Relaxed point defects in NaLi5Ga8Sb2Te12 (P1)

Each is one defect in a periodic cell, named by the atoms that it adds and removes. Nearby atoms may have rearranged, and its site needn't be the most stable one. Unless it was free, the lattice is the bulk crystal's, which may come from another functional.

One Te vacancy (Ga16Li10Na2Sb4Te23, charge +2), relaxed in r2SCAN:
55
Lattice="0.0169 -7.1636 9.125 6.8618 -9.4034 -0.0267 12.8755 9.3824 0.0464" pbc="T T T"
Ga 10.085 0.152 0.099
Te 15.956 3.033 0.396
Te 5.902 3.11 0.46
Li 5.902 -1.873 0.623
Li 15.674 -1.82 0.741
Sb 8.987 -8.019 1.06
Sb 11.97 1.596 1.247
Na 14.866 5.599 1.304
Ga 7.433 -5.96 1.584
Na 11.43 -3.82 1.557
Te 17.889 -0.449 1.694
Te 8.203 -0.774 1.787
Ga 10.728 3.872 2.053
Li 6.998 1.692 2.509
Li 4.18 -7.44 2.617
Te 4.083 -2.163 2.566
Te 13.736 -2.234 2.63
Te 12.648 5.239 3.205
Ga 9.835 -9.315 3.312
Ga 12.92 0.16 3.317
Te 15.627 -5.912 3.733
Te 6.155 -5.755 3.8
Ga 18.764 -1.739 3.785
Ga 8.82 -1.001 4.236
Te 11.787 -7.849 4.332
Te 14.901 1.563 4.334
Ga 14.924 -3.515 4.615
Ga 5.172 -3.387 4.58
Te 7.814 -9.745 4.931
Li 1.102 -5.424 5.173
Te 10.986 -0.111 5.182
Li 11.068 -5.663 5.685
Sb 16.868 -2.064 5.693
Li 6.98 -7.337 5.897
Sb 6.993 -1.965 5.904
Li 9.855 2.302 5.952
Te 3.194 -3.996 6.232
Te 12.998 -3.955 6.383
Ga 12.684 -9.023 6.539
Ga 15.752 0.268 6.459
Li 8.904 -11.075 7.045
Te 18.894 -5.866 7.016
Te 8.869 -5.805 7.203
Li 11.807 -1.7 7.256
Te 4.852 -7.757 7.561
Te 14.662 -7.697 7.654
Ga 17.79 -3.597 7.704
Ga 7.936 -3.469 7.981
Te 10.735 -9.364 8.237
Te 13.792 -0.055 8.163
Ga 4.06 -5.366 8.279
Ga 13.898 -5.31 8.438
Te 6.812 -11.491 8.838
Ga 0.118 -7.148 9.075
Te 9.8 -2.004 9.079

One Te vacancy (Ga16Li10Na2Sb4Te23, charge -2), relaxed in r2SCAN:
55
Lattice="0.0169 -7.1636 9.125 6.8618 -9.4034 -0.0267 12.8755 9.3824 0.0464" pbc="T T T"
Ga 0.183 0.083 0.029
Ga 9.925 0.063 0.117
Te 15.862 3.063 0.365
Te 5.876 3.096 0.528
Li 5.999 -1.853 0.599
Li 15.669 -1.854 0.699
Sb 8.891 -7.82 1.154
Sb 11.906 1.52 1.217
Na 2.126 -3.69 1.342
Na 11.129 -3.911 1.72
Te 17.876 -0.461 1.7
Te 8.173 -0.732 1.876
Ga 8.29 -5.065 1.996
Ga 10.748 3.846 2.003
Li 4.197 -7.379 2.567
Te 13.667 -2.277 2.564
Li 6.98 1.646 2.617
Te 4.208 -2.123 2.672
Ga 9.848 -9.273 3.199
Te 12.666 5.245 3.188
Ga 12.823 0.112 3.379
Te 15.655 -5.892 3.732
Te 6.111 -5.704 3.676
Ga 18.746 -1.722 3.821
Ga 9.384 -2.342 3.967
Te 14.884 1.508 4.317
Te 11.695 -7.754 4.403
Ga 14.879 -3.497 4.577
Ga 5.227 -3.477 4.738
Te 7.833 -9.729 4.901
Te 10.852 -0.161 5.053
Li 1.085 -5.465 5.21
Li 10.751 -5.322 5.313
Sb 16.839 -2.088 5.715
Li 6.889 -7.247 5.766
Sb 7.135 -1.98 5.785
Li 9.894 2.226 5.905
Te 3.156 -4.006 6.316
Te 12.92 -3.967 6.329
Ga 12.691 -9.123 6.492
Ga 15.758 0.27 6.484
Li 8.842 -11.042 7.082
Te 18.855 -5.873 7.07
Li 11.827 -1.565 7.138
Te 8.835 -5.801 7.175
Te 4.853 -7.739 7.552
Te 14.648 -7.688 7.605
Ga 17.849 -3.542 7.79
Ga 7.809 -3.459 7.926
Te 13.819 -0.04 8.225
Te 10.773 -9.413 8.268
Ga 3.955 -5.4 8.416
Ga 13.816 -5.329 8.408
Te 6.801 -11.464 8.858
Te 9.8 -2.055 9.023

One Te vacancy (Ga16Li10Na2Sb4Te23, charge +1, atomic moments summing to 0.5 μB), relaxed in r2SCAN:
55
Lattice="0.0169 -7.1636 9.125 6.8618 -9.4034 -0.0267 12.8755 9.3824 0.0464" pbc="T T T"
Ga 10.095 0.162 0.093
Te 5.917 3.117 0.437
Te 15.986 3.058 0.397
Li 5.874 -1.841 0.644
Li 15.679 -1.831 0.77
Sb 9.03 -7.927 1.107
Sb 11.985 1.595 1.248
Na 14.886 5.637 1.286
Ga 6.947 -6.217 1.404
Na 11.283 -3.891 1.565
Te 17.937 -0.468 1.671
Te 8.208 -0.768 1.78
Ga 10.755 3.872 2.061
Li 6.993 1.707 2.503
Li 4.268 -7.425 2.611
Te 13.662 -2.282 2.602
Te 4.1 -2.18 2.611
Te 12.681 5.231 3.205
Ga 9.839 -9.326 3.275
Ga 12.924 0.141 3.313
Te 15.647 -5.923 3.738
Ga 18.781 -1.736 3.776
Te 6.141 -5.703 3.862
Ga 8.803 -0.995 4.242
Te 11.802 -7.87 4.343
Te 14.926 1.54 4.293
Ga 14.908 -3.519 4.585
Ga 5.121 -3.428 4.652
Te 7.835 -9.753 4.927
Li 1.115 -5.455 5.185
Te 10.981 -0.093 5.18
Sb 16.857 -2.073 5.644
Li 11.07 -5.682 5.675
Li 6.976 -7.335 5.848
Sb 6.978 -1.96 5.914
Li 9.907 2.344 5.983
Te 3.142 -3.972 6.306
Te 13.002 -3.969 6.384
Ga 15.781 0.259 6.436
Ga 12.718 -9.014 6.554
Li 8.873 -11.04 7.091
Te 18.934 -5.828 7.073
Te 8.871 -5.809 7.199
Li 11.827 -1.686 7.242
Te 4.888 -7.782 7.534
Te 14.696 -7.683 7.671
Ga 17.823 -3.521 7.687
Ga 7.952 -3.46 7.974
Te 13.809 -0.048 8.123
Te 10.763 -9.353 8.25
Ga 4.049 -5.416 8.3
Ga 13.933 -5.294 8.456
Te 6.767 -11.399 8.826
Ga 0.247 -7.122 9.119
Te 9.827 -2.011 9.082

One Te vacancy (Ga16Li10Na2Sb4Te23, charge -1, atomic moments summing to 0.6 μB), relaxed in r2SCAN:
55
Lattice="0.0169 -7.1636 9.125 6.8618 -9.4034 -0.0267 12.8755 9.3824 0.0464" pbc="T T T"
Ga 7.02 -9.264 0.023
Ga 9.968 0.091 0.071
Te 15.884 3.076 0.387
Te 5.897 3.147 0.489
Li 5.979 -1.851 0.561
Li 15.691 -1.87 0.71
Sb 8.938 -7.796 1.175
Sb 11.929 1.511 1.226
Na 2.11 -3.688 1.363
Na 11.129 -3.906 1.717
Te 17.878 -0.449 1.72
Te 8.102 -0.611 1.765
Ga 8.091 -5.2 2.033
Ga 10.761 3.834 2.016
Li 4.117 -7.418 2.583
Te 13.715 -2.336 2.57
Li 6.974 1.744 2.61
Te 4.211 -2.1 2.652
Ga 9.871 -9.255 3.243
Te 12.661 5.251 3.205
Ga 12.818 0.034 3.352
Te 6.03 -5.734 3.717
Ga 9.133 -2.277 3.743
Te 15.693 -5.907 3.762
Ga 18.762 -1.714 3.833
Te 14.823 1.479 4.332
Te 11.735 -7.754 4.411
Ga 14.923 -3.514 4.612
Ga 5.18 -3.451 4.73
Te 7.843 -9.712 4.914
Te 10.795 -0.349 4.97
Li 1.067 -5.475 5.203
Li 10.845 -5.358 5.381
Sb 16.865 -2.065 5.745
Li 6.908 -7.252 5.799
Sb 7.124 -2.004 5.762
Li 9.915 2.108 5.882
Te 3.124 -3.995 6.304
Te 12.967 -3.946 6.37
Ga 12.741 -9.101 6.497
Ga 15.742 0.285 6.501
Li 8.885 -11.014 7.077
Te 18.843 -5.882 7.071
Te 8.857 -5.792 7.138
Li 11.84 -1.558 7.162
Te 4.835 -7.708 7.551
Te 14.69 -7.695 7.625
Ga 17.855 -3.551 7.805
Ga 7.865 -3.455 7.909
Te 10.806 -9.402 8.261
Te 13.811 0.012 8.263
Ga 3.985 -5.348 8.396
Ga 13.849 -5.333 8.426
Te 6.859 -11.466 8.886
Te 9.828 -2.061 9.033

One Sb vacancy (Ga16Li10Na2Sb3Te24, charge +3), relaxed in r2SCAN:
55
Lattice="0.0169 -7.1636 9.125 6.8618 -9.4034 -0.0267 12.8755 9.3824 0.0464" pbc="T T T"
Ga 9.957 0.01 0.011
Ga 7.059 -9.194 0.057
Te 15.757 3.029 0.46
Te 5.998 3.242 0.492
Li 15.886 -1.981 0.562
Li 5.82 -1.899 0.604
Sb 9.014 -7.805 1.194
Sb 11.915 1.419 1.212
Na 12.142 -3.367 1.273
Na 1.965 -3.781 1.504
Te 17.833 -0.317 1.628
Te 8.006 -0.608 1.663
Ga 10.699 3.755 1.911
Ga 7.914 -5.496 2.054
Li 6.92 1.692 2.5
Te 4.109 -2.153 2.637
Li 3.992 -7.411 2.729
Te 14.353 -2.03 2.862
Te 9.857 -4.121 3.137
Ga 6.354 -11.005 3.242
Ga 9.966 -9.247 3.272
Te 12.422 5.255 3.341
Ga 12.792 0.087 3.408
Te 5.924 -5.803 3.734
Te 8.835 3.265 3.75
Ga 8.898 -1.788 3.815
Te 11.823 -7.78 4.372
Ga 14.403 -4.049 4.401
Te 14.661 1.736 4.402
Ga 5.174 -3.454 4.66
Te 7.856 -9.716 4.867
Te 10.791 -0.346 5.003
Li 10.767 -5.463 5.336
Li 1.058 -5.177 5.284
Li 6.854 -7.288 5.771
Sb 7.071 -2.051 5.786
Li 9.894 2.079 5.989
Te 3.186 -3.949 6.32
Ga 12.682 -9.164 6.428
Te 12.882 -4.036 6.451
Ga 2.556 -8.308 6.689
Li 8.782 -11.104 7.036
Te 8.822 -5.915 7.123
Te 18.856 -5.887 7.075
Li 11.892 -1.577 7.124
Te 14.653 -7.842 7.627
Te 4.829 -7.594 7.616
Ga 7.913 -3.577 7.841
Te 10.694 -9.452 8.102
Ga 5.176 -13.318 8.438
Ga 13.83 -5.53 8.41
Ga 4.061 -5.169 8.445
Te 13.774 0.031 8.357
Te 9.882 -2.165 8.929
Te 6.868 -11.485 9.006

One Sb vacancy (Ga16Li10Na2Sb3Te24, charge -3), loosely relaxed in r2SCAN:
55
Lattice="0.0169 -7.1636 9.125 6.8618 -9.4034 -0.0267 12.8755 9.3824 0.0464" pbc="T T T"
Ga 10.035 -0.013 0.132
Te 15.729 2.991 0.32
Li 5.908 -1.918 0.541
Te 5.938 3.113 0.456
Li 15.745 -1.989 0.84
Sb 8.859 -7.898 1.101
Na 14.85 5.666 1.16
Sb 11.961 1.397 1.271
Te 17.848 -0.404 1.638
Te 7.981 -0.541 1.735
Ga 7.684 -5.54 1.8
Na 12.401 -3.576 1.786
Ga 10.676 3.653 2.125
Te 4.071 -2.181 2.585
Li 16.749 1.9 2.561
Li 7.061 1.86 2.687
Te 12.596 5.293 3.035
Te 9.654 -4.211 3.064
Ga 9.8 -9.3 3.284
Te 14.532 -2.062 3.346
Ga 13.036 0.079 3.393
Te 5.834 -5.877 3.69
Te 15.657 -5.832 3.794
Ga 8.928 -1.795 3.839
Ga 18.516 -1.76 3.818
Te 11.743 -7.902 4.44
Te 14.711 1.865 4.405
Ga 5.093 -3.514 4.635
Te 7.746 -9.769 4.878
Te 10.872 -0.455 4.996
Li 0.852 -5.166 5.21
Li 10.873 -5.424 5.343
Ga 16.673 -1.805 5.516
Li 6.856 -7.321 5.821
Sb 7.04 -2.136 5.795
Li 9.766 1.999 5.777
Te 13.08 -4.196 6.258
Te 3.087 -3.922 6.324
Ga 15.673 0.312 6.341
Ga 12.725 -9.208 6.558
Te 18.638 -5.844 6.952
Li 8.789 -10.951 7.147
Li 11.878 -1.938 7.115
Te 8.9 -5.979 7.156
Ga 17.359 -3.504 7.409
Te 4.744 -7.679 7.576
Te 14.675 -7.883 7.718
Ga 7.956 -3.624 7.898
Te 13.677 0.057 8.075
Ga 13.714 -5.457 8.348
Te 10.851 -9.562 8.402
Ga 3.966 -5.306 8.389
Te 6.62 -11.567 8.778
Ga 6.885 -16.422 8.977
Te 9.843 -2.208 9.034

One Sb vacancy (Ga16Li10Na2Sb3Te24, charge +1), relaxed in r2SCAN:
55
Lattice="0.0169 -7.1636 9.125 6.8618 -9.4034 -0.0267 12.8755 9.3824 0.0464" pbc="T T T"
Ga 9.962 -0.01 0.087
Te 15.818 2.81 0.417
Te 5.992 3.272 0.474
Li 5.903 -1.938 0.551
Li 15.749 -2.059 0.807
Sb 8.907 -7.76 1.098
Na 2.163 -3.867 1.178
Sb 11.914 1.322 1.344
Na 12.284 -3.378 1.615
Te 17.847 -0.39 1.605
Ga 7.593 -5.456 1.71
Te 7.926 -0.423 1.717
Ga 10.738 3.673 2.077
Te 4.077 -2.103 2.57
Li 4.008 -7.497 2.69
Li 6.987 1.959 2.664
Te 9.581 -4.126 2.908
Ga 6.426 -11.058 3.189
Ga 9.925 -9.182 3.211
Te 12.694 5.217 3.164
Te 14.525 -2.132 3.275
Ga 12.923 -0.038 3.511
Te 5.829 -5.777 3.654
Ga 8.843 -1.769 3.77
Te 15.789 -5.911 3.924
Te 11.782 -7.799 4.433
Te 14.689 1.813 4.369
Ga 5.11 -3.423 4.618
Te 7.845 -9.672 4.833
Te 10.827 -0.546 5.046
Li 10.847 -5.32 5.155
Li 0.964 -5.174 5.349
Ga 15.537 -3.661 5.449
Li 6.918 -7.164 5.719
Sb 7.043 -2.068 5.784
Li 9.787 1.831 5.941
Te 3.123 -3.871 6.31
Ga 12.646 -9.194 6.534
Te 13.092 -4.157 6.454
Ga 2.598 -8.25 6.628
Te 18.684 -5.999 6.938
Li 8.709 -11.002 7.107
Te 8.974 -5.887 7.106
Li 11.919 -1.816 7.204
Ga 17.33 -3.783 7.454
Te 4.856 -7.512 7.594
Te 14.602 -7.926 7.765
Ga 7.966 -3.58 7.858
Te 13.776 0.082 8.239
Te 10.722 -9.531 8.305
Ga 4.023 -5.107 8.424
Ga 13.754 -5.555 8.531
Te 6.448 -11.592 8.613
Ga 6.965 -16.298 9.046
Te 9.895 -2.203 9.066

One Sb vacancy (Ga16Li10Na2Sb3Te24, charge -1), relaxed in r2SCAN:
55
Lattice="0.0169 -7.1636 9.125 6.8618 -9.4034 -0.0267 12.8755 9.3824 0.0464" pbc="T T T"
Ga 6.905 -9.241 -0.005
Ga 9.916 0.015 0.137
Te 15.728 2.827 0.31
Te 5.957 3.247 0.549
Na 2.575 -3.704 0.744
Li 15.683 -2.021 0.723
Li 5.898 -1.872 0.705
Sb 8.834 -7.843 1.219
Sb 11.941 1.348 1.209
Te 17.835 -0.545 1.629
Na 12.194 -3.428 1.738
Ga 7.569 -5.5 1.845
Te 7.899 -0.314 1.84
Ga 11.005 3.732 2.013
Li 16.889 1.807 2.524
Te 4.051 -2.114 2.719
Te 13.071 5.217 2.726
Li 7.041 2.157 2.9
Te 9.52 -4.134 3.054
Te 14.476 -2.104 3.205
Ga 12.935 -0.013 3.35
Ga 9.71 -9.278 3.396
Ga 18.671 -2.057 3.64
Te 5.753 -5.866 3.743
Te 16.111 -5.573 3.922
Ga 8.812 -1.733 3.85
Te 14.756 1.786 4.261
Te 11.623 -7.833 4.515
Ga 5.052 -3.508 4.73
Te 7.593 -9.848 4.901
Ga 16.801 -3.129 4.983
Te 10.837 -0.461 4.989
Li 0.947 -5.187 5.122
Li 10.806 -5.313 5.361
Li 6.819 -7.328 5.798
Sb 6.983 -2.094 5.846
Li 9.867 1.97 5.883
Te 13.137 -4.189 6.189
Te 3.046 -3.914 6.417
Ga 12.599 -9.196 6.576
Ga 2.514 -8.266 6.556
Te 18.806 -5.953 6.986
Li 11.86 -1.992 7.043
Li 8.658 -10.972 7.177
Te 8.827 -5.94 7.162
Ga 17.386 -3.732 7.462
Te 14.618 -7.907 7.644
Te 4.739 -7.564 7.675
Ga 7.946 -3.581 7.926
Te 13.681 0.037 8.108
Ga 13.677 -5.503 8.277
Te 10.7 -9.53 8.401
Ga 3.947 -5.155 8.548
Te 6.458 -11.564 8.807
Te 9.904 -2.202 9.021

One Sb vacancy (Ga16Li10Na2Sb3Te24, charge +2, atomic moments summing to 0.5 μB), relaxed in r2SCAN:
55
Lattice="0.0169 -7.1636 9.125 6.8618 -9.4034 -0.0267 12.8755 9.3824 0.0464" pbc="T T T"
Ga 9.986 0.011 0.013
Ga 7.048 -9.198 0.063
Te 15.766 2.997 0.493
Te 5.997 3.257 0.505
Li 15.749 -1.957 0.611
Li 5.82 -1.907 0.601
Sb 9.008 -7.8 1.186
Sb 11.938 1.413 1.216
Na 12.306 -3.263 1.309
Na 1.958 -3.807 1.522
Te 8.021 -0.654 1.645
Te 17.825 -0.334 1.636
Ga 10.653 3.712 1.928
Ga 7.942 -5.473 2.03
Li 6.994 1.678 2.495
Te 4.102 -2.145 2.637
Li 4 -7.424 2.765
Te 14.503 -1.943 3.016
Te 9.91 -4.126 3.108
Ga 6.355 -11.02 3.244
Ga 9.968 -9.226 3.272
Te 12.407 5.247 3.347
Ga 12.832 0.04 3.37
Te 5.948 -5.785 3.714
Te 8.847 3.241 3.746
Ga 8.937 -1.8 3.811
Ga 13.808 -4.333 4.032
Te 11.835 -7.768 4.362
Te 14.638 1.776 4.416
Ga 5.187 -3.443 4.653
Te 7.854 -9.698 4.86
Te 10.827 -0.368 4.991
Li 1.04 -5.146 5.312
Li 10.832 -5.403 5.393
Li 6.853 -7.265 5.769
Sb 7.09 -2.052 5.777
Li 9.897 2.055 5.934
Te 3.198 -3.937 6.318
Ga 12.717 -9.147 6.417
Te 12.925 -3.996 6.515
Ga 2.536 -8.295 6.687
Li 8.816 -11.076 7.028
Te 8.826 -5.914 7.128
Te 18.839 -5.894 7.084
Li 11.85 -1.609 7.159
Te 14.681 -7.821 7.603
Te 4.821 -7.584 7.614
Ga 7.925 -3.567 7.859
Te 10.747 -9.462 8.121
Ga 13.807 -5.52 8.396
Te 13.77 0.027 8.368
Ga 5.16 -13.326 8.451
Ga 4.067 -5.155 8.453
Te 6.869 -11.488 8.976
Te 9.843 -2.123 8.98

One Sb vacancy (Ga16Li10Na2Sb3Te24, charge -2, atomic moments summing to 0.6 μB), loosely relaxed in r2SCAN:
55
Lattice="0.0169 -7.1636 9.125 6.8618 -9.4034 -0.0267 12.8755 9.3824 0.0464" pbc="T T T"
Ga 10.007 -0.016 0.124
Te 15.738 2.991 0.325
Te 5.925 3.118 0.441
Li 5.913 -1.913 0.552
Li 15.757 -1.99 0.789
Sb 8.864 -7.898 1.11
Na 14.88 5.683 1.15
Sb 11.929 1.398 1.281
Te 17.843 -0.42 1.625
Ga 7.676 -5.544 1.81
Na 12.38 -3.562 1.755
Te 7.969 -0.507 1.752
Ga 10.69 3.711 2.121
Te 4.081 -2.177 2.587
Li 16.774 1.9 2.562
Li 7.009 1.887 2.681
Te 12.62 5.297 3.032
Te 9.644 -4.199 3.057
Ga 9.8 -9.307 3.283
Te 14.576 -2.083 3.317
Ga 12.988 0.051 3.413
Te 5.833 -5.88 3.698
Te 15.656 -5.818 3.823
Ga 8.9 -1.797 3.836
Ga 18.542 -1.743 3.818
Te 11.726 -7.896 4.443
Te 14.723 1.786 4.391
Ga 5.089 -3.517 4.634
Te 7.747 -9.768 4.88
Te 10.853 -0.454 5.006
Li 0.878 -5.195 5.202
Li 10.86 -5.415 5.331
Ga 16.712 -1.811 5.526
Li 6.855 -7.322 5.819
Sb 7.029 -2.131 5.798
Li 9.801 2.013 5.848
Te 13.124 -4.214 6.206
Te 3.079 -3.938 6.313
Ga 15.671 0.303 6.387
Ga 12.701 -9.207 6.55
Te 18.676 -5.849 6.959
Li 8.787 -10.964 7.142
Te 8.9 -5.979 7.146
Li 11.88 -1.952 7.117
Ga 17.399 -3.508 7.448
Te 4.744 -7.693 7.576
Te 14.642 -7.846 7.697
Ga 7.943 -3.635 7.885
Te 13.656 0.043 8.069
Te 10.838 -9.556 8.4
Ga 13.706 -5.42 8.369
Ga 3.951 -5.314 8.381
Te 6.624 -11.565 8.783
Ga 6.903 -16.422 9
Te 9.842 -2.212 9.019

One Na vacancy (Ga16Li10NaSb4Te24, charge -1), relaxed in r2SCAN:
55
Lattice="0.0169 -7.1636 9.125 6.8618 -9.4034 -0.0267 12.8755 9.3824 0.0464" pbc="T T T"
Ga 7 -9.282 0.048
Ga 10.032 0.012 0.049
Te 15.846 3.064 0.388
Te 5.826 3.386 0.424
Li 5.97 -1.85 0.626
Li 15.667 -1.909 0.742
Sb 8.95 -7.851 1.193
Sb 11.939 1.492 1.214
Na 2.036 -3.699 1.315
Te 8.011 -0.376 1.733
Te 17.878 -0.49 1.754
Ga 7.852 -5.475 1.97
Ga 10.762 3.814 2.017
Li 6.868 1.988 2.542
Li 4.032 -7.479 2.567
Te 13.67 -2.397 2.568
Te 4.153 -2.143 2.647
Te 9.848 -4.032 2.884
Te 12.657 5.231 3.226
Ga 9.879 -9.275 3.319
Ga 12.846 -0.019 3.285
Te 15.698 -5.887 3.769
Te 5.927 -5.833 3.751
Ga 8.915 -1.755 3.796
Ga 18.774 -1.736 3.882
Te 14.799 1.459 4.343
Te 11.757 -7.824 4.467
Ga 14.913 -3.486 4.599
Ga 5.14 -3.486 4.707
Te 7.857 -9.74 4.986
Te 10.815 -0.319 4.981
Li 1.036 -5.501 5.22
Li 10.798 -5.335 5.156
Sb 7.083 -2.064 5.806
Sb 16.857 -2.057 5.775
Li 6.918 -7.274 5.854
Li 9.909 2.128 5.881
Te 3.086 -4.01 6.297
Te 12.956 -4.021 6.33
Ga 15.748 0.305 6.523
Ga 12.722 -9.147 6.563
Te 8.93 -5.862 7.126
Te 18.825 -5.873 7.109
Li 11.832 -1.659 7.14
Li 8.994 -10.988 7.192
Te 4.83 -7.679 7.612
Te 14.718 -7.734 7.621
Ga 17.823 -3.548 7.83
Ga 7.906 -3.562 7.927
Te 13.763 0.016 8.227
Ga 13.842 -5.375 8.389
Ga 4.023 -5.278 8.414
Te 10.967 -9.506 8.475
Te 6.847 -11.48 8.924
Te 9.832 -2.093 9.021

One Li vacancy (Ga16Li9Na2Sb4Te24, charge -1), relaxed in r2SCAN:
55
Lattice="0.0169 -7.1636 9.125 6.8618 -9.4034 -0.0267 12.8755 9.3824 0.0464" pbc="T T T"
Ga 6.961 -9.307 0.069
Ga 10.039 0.097 0.068
Te 5.948 3.11 0.396
Te 15.829 3.056 0.394
Li 5.94 -1.856 0.635
Sb 8.93 -7.884 1.187
Sb 11.964 1.535 1.215
Na 2.007 -3.709 1.294
Na 12.02 -3.611 1.369
Te 17.81 -0.618 1.619
Te 8.034 -0.445 1.727
Ga 7.779 -5.553 1.98
Ga 10.728 3.852 1.993
Te 4.123 -2.157 2.647
Te 14.212 -2.066 2.562
Li 16.868 1.765 2.569
Li 6.982 1.907 2.601
Te 9.681 -4.131 3.15
Te 12.645 5.228 3.222
Ga 9.867 -9.281 3.317
Ga 12.917 0.067 3.323
Te 5.843 -5.882 3.746
Te 15.712 -5.893 3.812
Ga 18.723 -1.728 3.792
Ga 8.904 -1.712 3.853
Te 11.791 -7.817 4.385
Te 14.805 1.593 4.409
Ga 14.95 -3.481 4.64
Ga 5.133 -3.501 4.689
Te 7.794 -9.716 4.92
Te 10.869 -0.349 4.983
Li 1 -5.418 5.261
Li 10.88 -5.413 5.266
Sb 16.892 -2.055 5.791
Sb 7.045 -2.039 5.808
Li 6.913 -7.254 5.867
Li 9.868 2.092 5.963
Te 3.097 -3.988 6.318
Te 12.955 -3.973 6.328
Ga 12.755 -9.076 6.507
Ga 15.73 0.284 6.504
Li 8.821 -11.034 7.095
Te 18.812 -5.87 7.124
Te 8.954 -5.834 7.122
Li 11.767 -1.657 7.241
Te 4.812 -7.715 7.608
Te 14.679 -7.797 7.742
Ga 17.808 -3.558 7.848
Ga 7.998 -3.508 7.898
Te 10.748 -9.406 8.191
Te 13.761 0.011 8.211
Ga 13.856 -5.392 8.349
Ga 3.977 -5.339 8.393
Te 6.829 -11.489 8.966
Te 9.718 -1.955 9.111

One Ga vacancy (Ga15Li10Na2Sb4Te24, charge -3), loosely relaxed in r2SCAN:
55
Lattice="0.0169 -7.1636 9.125 6.8618 -9.4034 -0.0267 12.8755 9.3824 0.0464" pbc="T T T"
Ga 6.942 -9.323 -0.004
Ga 10.049 0.115 0.094
Te 15.829 3.018 0.417
Te 5.96 3.092 0.427
Li 5.948 -1.878 0.616
Li 15.666 -1.891 0.743
Sb 8.917 -7.896 1.176
Sb 11.958 1.558 1.211
Na 2.015 -3.728 1.264
Na 12.134 -3.569 1.41
Te 8.035 -0.483 1.732
Te 17.871 -0.487 1.737
Ga 7.815 -5.523 1.968
Ga 10.671 3.769 2.09
Te 4.121 -2.149 2.647
Li 16.826 1.858 2.627
Li 7.117 1.915 2.665
Te 14.122 -2.081 2.932
Te 9.739 -4.129 3.171
Te 12.644 5.248 3.17
Ga 9.854 -9.266 3.345
Ga 12.911 0.108 3.263
Te 5.882 -5.869 3.766
Te 15.658 -5.723 3.756
Ga 18.618 -1.781 3.938
Ga 8.96 -1.7 3.871
Te 11.795 -7.794 4.399
Te 14.771 1.659 4.424
Ga 5.128 -3.5 4.687
Te 7.793 -9.741 4.95
Te 10.858 -0.298 5.009
Li 0.956 -5.365 5.251
Li 10.965 -5.338 5.386
Sb 16.566 -2.249 5.617
Sb 7.045 -2.044 5.796
Li 9.817 2.166 5.756
Li 6.896 -7.297 5.889
Te 13.164 -4.051 6.242
Te 3.107 -3.977 6.344
Ga 15.728 0.179 6.421
Ga 12.768 -9.081 6.503
Li 8.839 -11.006 7.134
Te 8.923 -5.862 7.126
Te 18.767 -5.858 7.103
Li 11.877 -1.829 7.092
Te 4.781 -7.749 7.6
Te 14.713 -7.748 7.643
Ga 17.715 -3.483 7.743
Ga 7.972 -3.521 7.89
Te 10.794 -9.401 8.229
Te 13.742 -0.008 8.186
Ga 13.787 -5.325 8.329
Ga 3.991 -5.368 8.404
Te 6.825 -11.507 8.962
Te 9.853 -2.084 9.008

One Ga vacancy (Ga15Li10Na2Sb4Te24, charge -2, atomic moments summing to 0.5 μB), loosely relaxed in r2SCAN:
55
Lattice="0.0169 -7.1636 9.125 6.8618 -9.4034 -0.0267 12.8755 9.3824 0.0464" pbc="T T T"
Ga 10.038 0.061 0.102
Te 15.789 3.013 0.422
Te 5.982 3.067 0.429
Li 5.93 -1.884 0.61
Li 15.738 -1.921 0.74
Sb 8.914 -7.886 1.156
Na 2.018 -3.699 1.224
Sb 11.953 1.506 1.228
Na 12.287 -3.605 1.569
Te 8.007 -0.471 1.731
Te 17.865 -0.437 1.694
Ga 7.775 -5.529 1.908
Ga 10.679 3.737 2.103
Te 4.109 -2.142 2.643
Li 16.838 1.889 2.645
Li 7.103 1.923 2.713
Te 9.707 -4.141 3.109
Te 14.334 -2.021 3.09
Te 12.641 5.272 3.129
Ga 9.832 -9.269 3.334
Ga 12.938 0.139 3.324
Te 5.882 -5.857 3.741
Te 15.687 -5.726 3.795
Ga 18.637 -1.759 3.839
Ga 8.938 -1.723 3.837
Te 11.762 -7.82 4.437
Te 14.743 1.765 4.427
Ga 5.136 -3.491 4.675
Te 7.762 -9.743 4.944
Te 10.863 -0.36 4.998
Li 0.929 -5.253 5.261
Li 10.991 -5.31 5.354
Sb 16.565 -2.098 5.57
Sb 7.061 -2.063 5.799
Li 9.781 2.084 5.76
Li 6.908 -7.275 5.864
Te 3.119 -3.958 6.338
Te 13.207 -4.047 6.281
Ga 15.678 0.313 6.42
Ga 12.74 -9.13 6.534
Te 18.722 -5.886 7.049
Li 8.844 -10.994 7.14
Te 8.968 -5.897 7.114
Li 11.864 -1.853 7.107
Te 4.786 -7.733 7.584
Te 14.691 -7.79 7.674
Ga 17.626 -3.573 7.733
Ga 7.985 -3.571 7.877
Te 13.71 0.015 8.158
Te 10.832 -9.475 8.332
Ga 13.765 -5.376 8.351
Ga 3.994 -5.345 8.395
Te 6.742 -11.523 8.882
Te 9.854 -2.133 9.02
Ga 6.965 -16.453 9.088
